Relaxed point defects in InSAs (P3m1)

Each is one defect in a periodic cell, named by the atoms that it adds and removes. Nearby atoms may have rearranged, and its site needn't be the most stable one. Unless it was free, the lattice is the bulk crystal's, which may come from another functional.

One interstitial As atom (As19In18S18, charge +2, atomic moments summing to 0.5 μB), loosely relaxed in r2SCAN+rVV10:
55
Lattice="11.3047 0 0 5.6523 9.7901 0 0 0 12.5692" pbc="T T T"
In 11.252 6.476 1.441
In 13.133 9.736 1.444
In 5.616 3.215 1.456
In 9.342 3.24 1.462
In 13.13 3.224 1.484
In 7.472 6.458 1.49
In 15.007 6.476 1.454
In 9.383 9.724 1.494
In 16.876 9.735 1.525
S 3.729 2.129 2.699
S 7.485 2.12 2.701
S 11.221 2.147 2.706
S 5.575 5.379 2.722
S 9.372 5.4 2.72
S 13.125 5.399 2.711
S 7.48 8.636 2.711
S 11.265 8.64 2.709
S 14.988 8.639 2.724
As 1.954 1.135 5.063
As 5.872 1.194 5.539
As 9.294 1.204 5.587
As 3.885 4.41 5.573
As 7.573 4.409 5.64
As 11.263 4.42 5.595
As 5.71 7.513 5.584
As 9.446 7.553 5.592
As 13.231 7.646 5.643
As 0.121 0.093 6.466
As 3.734 0.11 6.577
As 1.922 3.148 6.643
As 5.709 3.307 6.918
As 7.569 0.046 6.981
As 9.448 3.32 6.96
As 3.805 6.543 6.966
As 7.582 6.564 6.978
As 11.354 6.568 6.981
As 1.77 0.841 8.15
S 3.722 2.147 10.034
S 7.484 2.152 9.965
S 5.6 5.412 9.977
S 9.362 5.432 9.97
S 13.145 5.382 9.96
S 11.23 8.692 9.96
S 15.045 8.689 9.977
S 11.206 2.163 10.086
S 7.451 8.706 10.095
In 5.638 3.25 11.234
In 11.269 6.504 11.199
In 15.013 6.503 11.212
In 13.135 9.763 11.203
In 9.306 3.281 11.255
In 13.133 3.252 11.271
In 7.474 6.448 11.253
In 9.407 9.768 11.289
In 16.84 9.781 11.334

One interstitial As atom (As19In18S18, charge -2, atomic moments summing to 0.5 μB), loosely relaxed in r2SCAN+rVV10:
55
Lattice="11.3047 0 0 5.6523 9.7901 0 0 0 12.5692" pbc="T T T"
As 0.695 0.528 0.161
In 3.301 0.038 1.166
In 12.769 3.168 1.232
In 5.537 3.196 1.289
In 11.293 6.548 1.374
In 14.974 6.502 1.372
In 13.116 9.77 1.388
In 9.551 3.164 1.523
In 7.491 6.619 1.467
S 3.552 2.201 2.414
S 11.071 8.803 2.416
S 5.587 5.391 2.539
In 16.849 9.725 2.498
S 7.457 2.173 2.581
S 9.398 5.444 2.588
S 13.129 5.403 2.606
S 14.743 8.529 2.887
S 7.661 8.532 3.078
S 11.147 2.28 3.285
As 7.567 4.334 5.546
As 5.703 1.065 5.611
As 3.816 4.351 5.597
As 1.949 1.089 5.654
As 9.425 1.074 5.71
As 11.338 4.413 5.697
As 5.681 7.606 5.682
As 9.518 7.563 5.697
As 13.169 7.586 5.783
As 1.946 3.277 6.945
As 5.711 3.261 6.905
As 9.432 3.302 6.94
As 7.593 6.475 6.93
As 0.058 0.014 6.958
As 3.815 6.479 6.995
As 9.499 9.781 6.961
As 13.169 9.789 7.049
As 11.333 6.506 7.147
S 7.882 8.564 9.592
S 3.942 2.187 9.683
S 11.446 2.565 9.655
S 15.127 8.723 9.746
S 13.308 5.625 9.772
S 11.528 8.706 9.844
S 7.702 2.208 9.943
S 5.758 5.513 9.984
S 9.462 5.424 10.09
In 0.266 0.15 10.231
In 3.958 0.031 11.018
In 5.733 3.253 11.081
In 2.161 3.435 11.07
In 7.705 0.027 11.168
In 11.422 6.549 11.152
In 3.839 6.619 11.151
In 7.608 6.675 11.238
In 9.632 3.187 11.299

One interstitial S atom (As18In18S19, charge -2), loosely relaxed in r2SCAN+rVV10:
55
Lattice="11.3047 0 0 5.6523 9.7901 0 0 0 12.5692" pbc="T T T"
In 2.703 3.816 0.876
In 3.758 0.086 1.498
In 5.743 3.22 1.502
In 9.606 3.171 1.52
In 7.548 6.527 1.518
In 11.382 6.473 1.516
In 11.197 0.089 1.609
In 13.213 9.758 1.585
In 15.092 6.807 1.672
S 3.787 2.248 2.704
S 5.659 5.429 2.719
S 9.441 5.404 2.693
S 7.52 8.722 2.696
S 11.262 8.675 2.733
S 7.611 2.184 2.755
S 11.406 2.207 2.818
S 13.234 5.436 2.77
S 15.012 8.839 3.097
As 1.919 1.074 5.581
As 7.561 4.392 5.576
As 5.685 7.601 5.564
As 9.44 7.611 5.591
As 5.704 1.101 5.657
As 9.435 1.148 5.654
As 3.801 4.381 5.672
As 11.306 4.41 5.663
As 13.197 7.641 5.691
As 1.889 3.244 6.89
As 7.556 6.551 6.922
As 5.687 9.766 6.893
As 9.448 9.779 6.927
As 7.579 0.029 7.017
As 5.718 3.304 6.957
As 9.41 3.346 6.97
As 3.823 6.574 6.975
As 11.288 6.578 7.013
S 10.848 1.831 9.549
S 4.027 1.995 9.683
S 13.111 5.466 9.814
In 1.735 2.992 9.87
S 7.526 2.038 10.108
S 9.376 5.341 10.078
S 5.612 5.372 10.138
S 14.964 8.393 10.14
S 11.233 8.623 10.121
S 7.443 8.678 10.115
In 3.652 0.084 11.299
In 9.485 3.111 11.27
In 5.622 3.151 11.285
In 11.291 6.417 11.276
In 7.511 6.483 11.313
In 13.18 9.631 11.333
In 16.78 9.713 11.335
In 3.641 6.142 11.526
S 1.459 2.124 12.215

One interstitial S atom (As18In18S19, charge -4), loosely relaxed in r2SCAN+rVV10:
55
Lattice="11.3047 0 0 5.6523 9.7901 0 0 0 12.5692" pbc="T T T"
S 2.842 3.695 0.185
In 5.633 9.189 1.169
In 9.294 3.089 1.298
In 5.493 3.109 1.394
In 11.311 6.33 1.388
In 7.577 6.442 1.506
In 14.876 6.427 1.47
In 9.304 9.758 1.516
In 13.244 9.753 1.461
In 1.821 3.134 2.309
S 11.151 1.792 2.523
S 11.279 8.588 2.523
S 5.569 5.342 2.552
S 9.453 5.25 2.697
S 7.434 2.091 2.756
S 14.972 8.596 2.807
S 7.591 8.552 2.859
S 13.054 5.505 3.046
S 3.884 1.957 3.056
As 5.687 7.554 5.43
As 3.845 4.323 5.477
As 7.583 4.296 5.472
As 9.466 7.558 5.535
As 1.925 1.031 5.595
As 5.742 0.993 5.621
As 11.352 4.298 5.613
As 9.452 1.038 5.671
As 13.228 7.619 5.655
As 5.709 3.259 6.813
As 3.883 6.469 6.815
As 7.544 6.48 6.789
As 1.956 3.211 6.893
As 9.451 3.257 6.926
As 11.337 6.489 6.925
As 5.725 9.726 6.92
As 9.461 9.712 6.906
As 13.249 9.764 7.038
S 11.433 2.089 8.835
S 13.254 5.741 9.725
S 3.835 2.216 9.841
S 9.399 5.611 9.909
S 15.103 8.741 9.894
S 7.819 2.289 9.981
S 7.526 8.773 10.029
S 5.664 5.474 10.175
S 11.308 8.87 10.173
In 12.845 3.38 10.573
In 11.247 0.469 10.988
In 10.009 3.337 11.139
In 11.354 6.536 11.137
In 7.699 0.13 11.228
In 5.787 3.177 11.181
In 3.665 0.183 11.273
In 7.581 6.633 11.305
In 15.058 6.672 11.286

In in place of one As atom (As17In19S18, charge -2), loosely relaxed in r2SCAN+rVV10:
54
Lattice="11.3047 0 0 5.6523 9.7901 0 0 0 12.5692" pbc="T T T"
In 9.273 3.201 1.341
In 7.414 6.395 1.328
In 5.284 2.929 1.4
In 3.753 6.432 1.396
In 5.63 9.734 1.412
In 13.148 9.765 1.422
In 11.222 6.483 1.454
In 3.746 0.153 1.619
In 1.925 3.127 1.654
S 7.425 2.145 2.622
S 11.126 2.124 2.639
S 5.577 5.242 2.568
S 9.32 5.367 2.612
S 7.462 8.554 2.614
S 15.035 8.624 2.617
S 13.134 5.422 2.668
S 11.285 8.655 2.693
S 3.175 1.852 3.443
As 9.408 1.132 5.43
As 5.76 1.105 5.529
As 7.593 4.416 5.525
As 11.36 4.441 5.483
As 5.673 7.636 5.484
As 9.488 7.685 5.505
As 13.244 7.673 5.498
As 3.805 4.503 5.551
In 2.042 1.23 5.699
As 11.242 0.023 6.709
As 7.617 0.072 6.824
As 5.698 3.324 6.832
As 9.498 3.295 6.799
As 7.589 6.616 6.827
As 11.334 6.58 6.793
As 13.216 3.584 6.896
As 3.832 6.628 6.856
As 9.67 9.739 6.902
S 5.661 5.55 9.741
S 7.65 2.116 9.772
S 9.451 5.438 9.93
S 7.595 8.75 9.942
S 11.423 2.188 10.005
S 15.08 8.702 9.967
S 3.882 2.212 10.09
S 13.201 5.392 10.104
S 11.303 8.714 10.063
In 9.436 3.231 11.122
In 7.517 6.53 11.106
In 7.567 0.062 11.192
In 5.922 3.416 11.2
In 3.848 6.513 11.171
In 11.295 6.521 11.246
In 5.684 9.778 11.18
In 3.774 0.046 11.342
In 1.998 3.211 11.379

In in place of one As atom (As17In19S18, charge -4), relaxed in r2SCAN+rVV10:
54
Lattice="11.3047 0 0 5.6523 9.7901 0 0 0 12.5692" pbc="T T T"
In 16.715 9.644 1.14
In 3.589 6.144 1.168
In 7.15 0.013 1.271
In 9.334 3.195 1.397
In 5.645 3.264 1.407
In 7.43 6.513 1.362
In 13.052 3.267 1.501
In 9.398 9.714 1.51
In 11.32 6.545 1.63
S 14.838 8.532 2.299
S 11.178 1.987 2.576
S 3.709 2.174 2.605
S 5.603 5.428 2.643
S 9.315 5.397 2.616
S 7.343 8.71 2.555
S 7.48 2.165 2.689
S 13.016 5.296 2.939
S 11.094 8.625 2.988
As 9.165 1.145 5.517
As 5.556 1.015 5.647
As 5.672 7.226 5.635
As 11.264 4.213 5.715
As 3.721 4.251 5.693
As 9.344 7.546 5.705
As 13.164 7.528 5.653
As 1.948 1.066 5.801
As 7.529 4.283 5.803
In 16.774 9.625 6.742
As 13.093 9.773 6.911
As 9.381 3.107 7.042
As 5.604 3.168 7.041
As 3.751 6.385 6.989
As 11.267 6.451 6.971
As 1.888 3.225 7.063
As 7.503 6.419 7.108
As 9.448 9.719 7.051
S 15.635 9.128 8.957
S 5.748 5.46 9.824
S 7.562 2.316 9.909
S 11.439 2.437 9.949
S 7.735 8.795 9.928
S 13.313 5.649 10.024
S 3.788 2.234 10.122
S 9.568 5.584 10.078
S 11.497 8.799 10.056
In 11.32 0.103 10.934
In 15.32 7.102 10.995
In 8.059 0.01 11.078
In 7.527 6.617 11.137
In 9.452 3.322 11.174
In 5.723 3.379 11.21
In 3.947 0.021 11.302
In 13.286 3.523 11.313
In 11.472 6.675 11.366

In in place of one As atom (As17In19S18, charge -3, atomic moments summing to 0.5 μB), loosely relaxed in r2SCAN+rVV10:
54
Lattice="11.3047 0 0 5.6523 9.7901 0 0 0 12.5692" pbc="T T T"
In 3.671 6.317 1.216
In 16.781 9.709 1.175
In 7.244 0.062 1.299
In 9.351 3.234 1.404
In 5.656 3.276 1.383
In 7.465 6.526 1.376
In 13.121 3.295 1.45
In 9.413 9.757 1.488
In 11.298 6.568 1.554
S 14.91 8.622 2.384
S 11.236 2.057 2.552
S 3.736 2.198 2.615
S 5.616 5.444 2.632
S 9.343 5.423 2.636
S 7.383 8.731 2.552
S 7.495 2.208 2.699
S 13.1 5.386 2.804
S 11.163 8.664 2.899
As 9.164 1.148 5.551
As 5.551 1.026 5.69
As 3.712 4.25 5.727
As 11.279 4.231 5.717
As 5.647 7.239 5.652
As 13.177 7.544 5.683
As 9.345 7.566 5.735
As 1.936 1.073 5.841
As 7.523 4.308 5.8
In 16.764 9.629 6.791
As 13.087 9.783 6.945
As 9.382 3.138 7.023
As 3.746 6.381 7.018
As 11.274 6.459 6.976
As 1.874 3.235 7.09
As 5.612 3.188 7.056
As 7.489 6.441 7.102
As 9.437 9.728 7.085
S 15.599 9.038 9.043
S 7.57 2.197 9.935
S 11.416 2.366 9.946
S 5.674 5.491 9.888
S 7.73 8.758 9.933
S 3.795 2.205 10.041
S 9.498 5.501 10.036
S 13.248 5.583 9.984
S 11.434 8.74 10.003
In 0.036 0.051 10.947
In 15.152 7.023 10.985
In 13.614 9.653 11.067
In 5.717 3.336 11.172
In 9.438 3.265 11.18
In 7.523 6.584 11.15
In 3.936 0.022 11.277
In 13.281 3.441 11.25
In 11.384 6.609 11.3

In in place of one S atom (As18In19S17, charge +1), relaxed in r2SCAN+rVV10:
54
Lattice="11.3047 0 0 5.6523 9.7901 0 0 0 12.5692" pbc="T T T"
In 15.019 6.472 1.416
In 11.255 0.033 1.495
In 5.635 3.217 1.481
In 9.331 3.247 1.504
In 13.089 3.224 1.511
In 7.497 6.438 1.51
In 11.247 6.502 1.456
In 13.13 9.769 1.487
In 9.396 9.733 1.556
S 3.715 2.159 2.702
S 5.569 5.392 2.718
S 13.135 5.423 2.697
S 7.457 8.647 2.701
S 15.033 8.65 2.664
S 7.461 2.125 2.793
S 11.208 2.166 2.8
S 9.396 5.425 2.78
S 11.282 8.648 2.76
As 1.858 1.171 5.255
As 9.282 1.199 5.437
As 5.624 1.212 5.549
As 3.818 4.47 5.521
As 11.218 4.499 5.505
As 5.61 7.571 5.503
As 7.52 4.464 5.614
As 9.379 7.664 5.572
As 13.176 7.718 5.568
As 11.243 0.081 6.552
As 13.15 3.338 6.64
As 3.647 0.135 6.754
As 9.423 3.314 6.846
As 7.483 0.111 6.882
As 5.642 3.361 6.902
As 7.501 6.639 6.928
As 11.298 6.637 6.899
As 15.03 6.601 6.904
In 1.532 1.241 8.601
S 7.664 2.191 10.033
S 13.159 5.338 10.003
S 5.682 5.411 9.981
S 9.45 5.362 10.003
S 11.308 8.727 10.001
S 15.153 8.784 10.045
S 3.709 2.212 10.238
S 7.528 8.673 10.208
In 9.689 3.157 11.242
In 3.782 6.503 11.181
In 11.303 6.526 11.212
In 7.552 0.014 11.253
In 11.305 0.294 11.264
In 12.847 3.165 11.292
In 5.754 3.275 11.273
In 7.576 6.4 11.297
In 9.476 9.756 11.365

In in place of one S atom (As18In19S17, charge +3), relaxed in r2SCAN+rVV10:
54
Lattice="11.3047 0 0 5.6523 9.7901 0 0 0 12.5692" pbc="T T T"
In 13.046 3.228 1.25
In 11.318 0.063 1.281
In 9.57 3.239 1.252
In 3.776 0.006 1.414
In 7.528 0.007 1.358
In 5.648 3.292 1.433
In 3.786 6.521 1.449
In 11.306 6.574 1.404
In 7.53 6.523 1.48
S 3.641 2.22 2.592
S 7.657 2.204 2.564
S 9.472 5.367 2.629
S 13.15 5.358 2.603
S 15.11 8.783 2.616
S 5.646 5.435 2.734
S 11.319 8.733 2.678
S 7.496 8.775 2.666
In 11.275 2.104 3.831
As 5.652 1.1 5.52
As 9.385 7.578 5.464
As 13.214 7.591 5.496
As 3.763 4.312 5.584
As 7.54 4.303 5.591
As 5.634 7.595 5.601
As 1.811 1.095 5.775
As 9.486 1.103 5.814
As 11.302 4.241 5.759
As 11.299 6.569 6.772
As 9.482 9.727 6.797
As 13.13 9.738 6.823
As 5.651 3.243 6.905
As 3.751 6.496 6.88
As 7.541 6.499 6.87
As 1.935 3.268 7.025
As 9.372 3.289 7.05
As 5.67 9.69 7.047
S 11.303 2.19 9.776
S 3.799 2.165 9.911
S 7.502 2.191 9.902
S 9.399 5.51 9.933
S 13.194 5.5 9.921
S 7.558 8.691 9.938
S 11.29 8.723 9.873
S 15.051 8.695 9.911
S 5.651 5.457 9.953
In 11.3 0.039 11.03
In 9.434 3.279 11.02
In 13.178 3.272 11.014
In 7.51 0.009 11.133
In 3.783 0.002 11.184
In 5.645 3.285 11.194
In 3.778 6.541 11.207
In 7.513 6.538 11.235
In 11.302 6.575 11.171

In in place of one S atom (As18In19S17, charge -1), loosely relaxed in r2SCAN+rVV10:
54
Lattice="11.3047 0 0 5.6523 9.7901 0 0 0 12.5692" pbc="T T T"
In 5.633 3.187 1.341
In 5.623 9.674 1.329
In 9.392 3.231 1.429
In 7.546 6.488 1.44
In 11.287 6.514 1.406
In 9.358 9.757 1.447
In 13.186 9.757 1.444
In 13.142 3.239 1.471
In 15.038 6.488 1.486
S 5.651 5.348 2.6
S 7.481 2.146 2.668
S 11.267 2.068 2.66
S 3.76 2.157 2.661
S 9.427 5.418 2.692
S 13.136 5.427 2.724
S 7.506 8.645 2.711
S 11.27 8.688 2.659
S 15.036 8.658 2.723
As 1.949 1.079 5.513
As 9.419 1.1 5.541
As 5.659 7.465 5.48
As 5.677 1.076 5.635
As 11.342 4.344 5.624
As 3.963 4.391 5.569
As 9.444 7.589 5.616
As 13.218 7.601 5.614
As 7.515 4.317 5.657
As 5.687 9.722 6.701
As 1.944 3.244 6.862
As 9.501 3.231 6.931
As 3.831 6.516 6.91
As 7.526 6.52 6.916
As 9.429 9.783 6.926
As 13.232 9.784 6.931
As 5.687 3.245 6.984
As 11.337 6.526 6.951
In 11.486 1.984 8.746
S 7.752 2.27 10.03
S 5.639 5.438 9.995
S 9.42 5.54 9.955
S 13.188 5.586 9.959
S 7.534 8.645 9.971
S 15.042 8.654 9.981
S 11.275 8.908 9.994
S 3.486 2.281 10.079
In 11.279 0.201 11.058
In 5.643 3.223 11.118
In 3.649 0.062 11.227
In 7.599 0.072 11.218
In 9.837 3.345 11.218
In 7.536 6.519 11.23
In 11.283 6.687 11.151
In 12.78 3.459 11.273
In 3.776 6.538 11.273

In in place of one S atom (As18In19S17, charge -3), relaxed in r2SCAN+rVV10:
54
Lattice="11.3047 0 0 5.6523 9.7901 0 0 0 12.5692" pbc="T T T"
In 5.623 3.228 1.333
In 7.542 6.556 1.272
In 15.031 6.553 1.311
In 3.675 0.012 1.438
In 7.576 0.02 1.438
In 11.296 6.421 1.364
In 9.632 3.094 1.504
In 11.264 0.264 1.571
In 12.984 3.079 1.558
S 5.641 5.445 2.479
S 9.347 5.462 2.543
S 11.28 8.65 2.506
S 7.455 2.196 2.622
S 13.215 5.454 2.593
S 7.518 8.61 2.632
S 3.85 2.148 2.694
S 15.007 8.607 2.674
In 11.253 2.207 3.634
As 1.875 1.084 5.591
As 5.674 1.068 5.567
As 9.434 1.109 5.621
As 3.753 4.368 5.576
As 7.576 4.364 5.598
As 5.672 7.639 5.589
As 9.474 7.633 5.648
As 13.153 7.633 5.626
As 11.299 4.382 5.687
As 3.865 0.027 6.94
As 11.312 0.028 6.915
As 1.899 3.253 6.921
As 5.662 3.27 6.865
As 7.556 6.548 6.923
As 15.076 6.545 6.897
As 9.435 3.261 6.961
As 11.344 6.615 7.031
As 13.071 9.757 6.981
S 9.45 5.425 9.831
S 13.197 5.427 9.819
S 7.555 8.739 9.847
S 3.765 2.155 9.894
S 7.538 2.159 9.875
S 5.645 5.438 9.901
S 15.065 8.746 9.874
S 11.299 8.71 10.046
S 11.323 2.157 10.073
In 5.652 3.235 11.119
In 11.326 6.458 11.141
In 7.576 6.554 11.062
In 15.037 6.561 11.091
In 3.716 0.023 11.206
In 7.58 0.029 11.204
In 1.943 3.31 11.285
In 9.375 3.292 11.254
In 5.668 9.707 11.308

In in place of one S atom (As18In19S17, charge +2, atomic moments summing to 0.6 μB), relaxed in r2SCAN+rVV10:
54
Lattice="11.3047 0 0 5.6523 9.7901 0 0 0 12.5692" pbc="T T T"
In 13.009 3.139 1.237
In 7.56 0.002 1.34
In 0.089 0.146 1.287
In 9.591 3.25 1.256
In 5.638 3.281 1.42
In 3.781 6.529 1.424
In 11.314 6.554 1.41
In 9.45 9.781 1.418
In 7.538 6.53 1.463
S 7.658 2.205 2.531
S 3.653 2.205 2.587
S 13.159 5.312 2.561
S 9.465 5.376 2.627
S 15.155 8.795 2.572
S 5.644 5.435 2.695
S 11.355 8.725 2.659
S 7.529 8.75 2.662
In 11.19 2.144 3.852
As 5.639 1.103 5.534
As 9.405 7.588 5.541
As 3.753 4.334 5.597
As 7.533 4.32 5.595
As 5.631 7.608 5.615
As 13.193 7.597 5.571
As 1.801 1.099 5.734
As 9.427 1.083 5.804
As 11.289 4.309 5.761
As 9.463 9.767 6.825
As 5.643 3.255 6.907
As 3.758 6.505 6.917
As 7.534 6.509 6.893
As 11.307 6.594 6.883
As 13.066 9.74 6.894
As 1.911 3.27 7.008
As 9.369 3.29 7.033
As 5.653 9.719 7.037
S 11.306 2.165 9.763
S 3.803 2.154 9.901
S 7.508 2.188 9.903
S 5.658 5.451 9.947
S 9.412 5.498 9.922
S 13.186 5.494 9.901
S 7.576 8.68 9.92
S 11.29 8.71 9.892
S 15.053 8.685 9.876
In 11.306 0.007 11.042
In 9.451 3.267 11.017
In 13.175 3.264 11.005
In 13.18 9.789 11.119
In 3.78 -0.001 11.187
In 5.643 3.277 11.185
In 7.527 6.534 11.222
In 15.076 6.539 11.183
In 11.304 6.558 11.18

In in place of one S atom (As18In19S17, charge -2, atomic moments summing to 0.6 μB), loosely relaxed in r2SCAN+rVV10:
54
Lattice="11.3047 0 0 5.6523 9.7901 0 0 0 12.5692" pbc="T T T"
In 9.385 3.245 1.348
In 5.626 9.7 1.32
In 5.648 3.198 1.425
In 13.192 3.272 1.384
In 11.285 6.489 1.43
In 9.354 9.783 1.439
In 13.185 9.773 1.424
In 7.55 6.49 1.467
In 15.036 6.505 1.506
S 11.291 2.119 2.593
S 11.267 8.689 2.639
S 7.522 2.139 2.698
S 3.751 2.158 2.701
S 5.644 5.381 2.651
S 9.424 5.399 2.716
S 13.144 5.428 2.743
S 7.509 8.664 2.716
S 15.034 8.687 2.723
As 1.93 1.096 5.548
As 3.919 4.382 5.536
As 5.654 7.534 5.474
As 5.676 1.085 5.617
As 9.445 1.104 5.571
As 7.515 4.34 5.593
As 11.337 4.349 5.621
As 9.447 7.609 5.587
As 13.219 7.623 5.593
As 5.697 9.753 6.796
As 3.779 0.001 6.923
As 7.58 0.009 6.926
As 1.932 3.262 6.888
As 5.686 3.275 6.93
As 9.483 3.255 6.934
As 3.83 6.522 6.872
As 7.524 6.534 6.869
As 11.338 6.544 6.929
In 11.442 2.087 8.875
S 7.584 2.217 9.982
S 3.695 2.258 10.039
S 9.4 5.483 9.989
S 13.206 5.565 9.972
S 15.016 8.625 9.976
S 7.514 8.661 9.998
S 11.25 8.795 10.023
S 5.657 5.445 10.064
In 11.225 0.244 11.058
In 9.79 3.166 11.111
In 7.563 0.041 11.19
In 3.657 0.067 11.214
In 5.675 3.229 11.213
In 12.87 3.325 11.152
In 11.28 6.575 11.186
In 7.566 6.541 11.261
In 15.071 6.535 11.295

As in place of one In atom (As19In17S18, charge -2), loosely relaxed in r2SCAN+rVV10:
54
Lattice="11.3047 0 0 5.6523 9.7901 0 0 0 12.5692" pbc="T T T"
As 10.746 0.025 0.783
In 1.894 3.121 1.256
In 5.69 3.227 1.419
In 9.475 3.211 1.351
In 11.291 6.518 1.472
In 13.489 9.714 1.504
In 7.497 6.684 1.616
In 9.337 9.691 1.553
In 15.036 6.583 1.701
S 11.33 1.732 2.227
S 3.766 2.178 2.617
S 7.589 2.16 2.623
S 13.096 5.219 2.627
S 11.349 8.696 2.643
S 5.661 5.364 2.718
S 9.422 5.359 2.65
S 7.609 8.695 2.953
S 14.849 8.489 3.193
As 1.913 1.077 5.525
As 5.678 1.069 5.516
As 9.427 1.067 5.528
As 3.787 4.338 5.549
As 5.676 7.596 5.506
As 7.569 4.332 5.557
As 11.318 4.321 5.632
As 9.472 7.537 5.568
As 13.162 7.528 5.573
As 5.677 9.775 6.826
As 9.458 9.759 6.838
As 13.2 9.753 6.839
As 1.936 3.234 6.889
As 5.677 3.25 6.855
As 9.419 3.219 6.897
As 3.803 6.518 6.867
As 7.548 6.517 6.871
As 11.293 6.465 7.002
S 11.316 2.49 9.66
S 7.582 8.764 9.922
S 3.819 2.183 9.96
S 7.555 2.181 9.987
S 9.337 5.578 10.024
S 13.251 5.616 10.038
S 15.06 8.739 9.984
S 11.264 8.759 9.972
S 5.636 5.551 10.123
In 11.343 0.316 10.889
In 9.45 3.339 11.145
In 13.214 3.357 11.057
In 5.684 3.306 11.21
In 11.276 6.602 11.24
In 3.755 0.032 11.304
In 7.515 0.006 11.298
In 7.509 6.69 11.373
In 15.094 6.681 11.436

As in place of one In atom (As19In17S18, charge -4), loosely relaxed in r2SCAN+rVV10:
54
Lattice="11.3047 0 0 5.6523 9.7901 0 0 0 12.5692" pbc="T T T"
As 11.313 0.516 0.876
In 5.639 3.142 1.384
In 11.301 6.33 1.386
In 1.591 2.738 1.501
In 9.692 2.703 1.499
In 7.555 6.529 1.526
In 15.042 6.542 1.529
In 9.243 9.599 1.526
In 13.316 9.595 1.525
S 9.413 5.184 2.494
S 13.187 5.197 2.519
S 3.756 2.055 2.625
S 7.51 2.052 2.623
S 5.639 5.309 2.607
S 11.281 8.544 2.566
S 14.973 8.52 2.938
S 7.602 8.502 2.951
S 11.292 2.404 3.487
As 1.923 1.108 5.456
As 5.672 1.077 5.542
As 9.43 1.126 5.457
As 3.772 4.384 5.487
As 7.56 4.388 5.496
As 11.301 4.433 5.479
As 5.678 7.63 5.468
As 9.518 7.597 5.635
As 13.143 7.619 5.631
As 0.024 0.042 6.754
As 5.666 3.299 6.809
As 9.447 3.296 6.8
As 13.188 3.302 6.783
As 3.802 6.544 6.839
As 7.546 6.555 6.847
As 3.795 0.036 6.883
As 7.554 0.039 6.885
As 11.342 6.567 7.075
S 11.282 2.532 9.761
S 9.367 5.6 9.907
S 13.255 5.598 9.908
S 7.545 8.755 9.868
S 15.068 8.762 9.902
S 3.706 2.204 10.017
S 7.561 2.191 9.992
S 5.652 5.492 10.048
S 11.288 8.817 10.064
In 11.32 0.306 10.922
In 5.645 3.258 11.181
In 11.31 6.568 11.16
In 3.681 0.035 11.299
In 7.598 0.036 11.294
In 9.415 3.435 11.292
In 13.141 3.445 11.293
In 7.533 6.654 11.278
In 15.08 6.651 11.286

As in place of one In atom (As19In17S18, charge -6), relaxed in r2SCAN+rVV10:
54
Lattice="11.3047 0 0 5.6523 9.7901 0 0 0 12.5692" pbc="T T T"
In 13.432 9.106 1.01
In 9.486 2.971 1.194
In 5.823 3.036 1.303
In 1.805 3.084 1.266
In 9.357 9.541 1.262
In 3.898 6.185 1.397
In 7.62 6.298 1.372
In 11.311 6.374 1.391
In 5.65 9.381 1.86
S 7.657 1.714 2.352
S 3.78 2.016 2.403
S 11.292 8.599 2.549
S 9.488 5.116 2.619
S 13.156 5.205 2.625
S 11.314 1.995 2.677
S 5.832 5.1 2.757
S 7.728 8.418 2.868
S 15.038 8.281 2.971
As 5.623 1.178 5.483
As 3.702 4.423 5.534
As 7.512 4.385 5.638
As 1.836 1.11 5.737
As 9.403 1.116 5.739
As 11.3 4.433 5.745
As 13.125 7.657 5.74
As 9.424 7.615 5.787
As 5.642 7.68 5.798
As 5.576 3.314 6.856
As 3.801 0.091 6.982
As 7.439 0.106 6.976
As 9.383 3.33 7.032
As 13.219 3.331 6.991
As 15.03 6.547 7.022
As 7.538 6.518 7.098
As 11.253 0.048 7.189
As 11.296 6.575 7.15
S 7.818 8.754 9.324
S 14.775 8.77 9.27
S 7.444 2.703 9.539
S 11.267 2.452 9.622
S 3.763 2.325 10.031
S 5.495 5.761 10.027
S 13.267 5.633 10.123
S 9.29 5.76 10.13
S 11.415 8.944 10.103
In 7.946 0.487 10.914
In 3.605 0.015 11.003
In 9.443 3.408 10.951
In 13.017 3.349 11.059
In 5.684 3.54 11.12
In 11.329 6.721 11.197
In 7.209 7.162 11.217
In 15.102 7.299 11.326
As 5.649 9.361 11.903

As in place of one S atom (As19In18S17, charge -1), loosely relaxed in r2SCAN+rVV10:
54
Lattice="11.3047 0 0 5.6523 9.7901 0 0 0 12.5692" pbc="T T T"
In 7.51 6.511 1.348
In 5.631 3.254 1.366
In 11.281 6.498 1.418
In 15.054 6.515 1.356
In 9.388 9.776 1.427
In 13.175 9.781 1.436
In 11.281 0.078 1.559
In 9.475 3.197 1.558
In 13.099 3.203 1.564
S 5.628 5.429 2.598
S 9.361 5.474 2.639
S 13.193 5.477 2.647
S 7.537 8.628 2.647
S 11.278 8.679 2.639
S 3.808 2.151 2.66
S 7.451 2.161 2.659
S 15.021 8.634 2.656
As 11.281 2.16 3.08
As 1.922 1.087 5.536
As 9.408 1.095 5.528
As 5.659 1.087 5.582
As 3.779 4.37 5.557
As 7.542 4.378 5.566
As 11.311 4.402 5.555
As 5.668 7.621 5.564
As 9.451 7.639 5.609
As 13.181 7.635 5.589
As 11.313 0.04 6.836
As 9.444 3.271 6.847
As 13.188 3.272 6.845
As 3.791 0.028 6.925
As 7.528 0.014 6.912
As 5.662 3.281 6.879
As 15.08 6.547 6.882
As 7.553 6.551 6.899
As 11.327 6.558 6.936
S 5.643 5.435 9.909
S 3.731 2.179 9.966
S 7.556 2.175 9.967
S 9.427 5.398 9.959
S 13.174 5.399 9.959
S 7.51 8.729 9.958
S 11.295 8.699 9.969
S 15.078 8.729 9.963
S 11.297 2.167 10.067
In 7.536 6.527 11.136
In 15.06 6.529 11.142
In 3.752 0.003 11.201
In 7.532 0.001 11.208
In 5.644 3.259 11.152
In 11.3 6.511 11.193
In 1.884 3.262 11.317
In 9.404 3.261 11.313
In 5.644 9.77 11.315
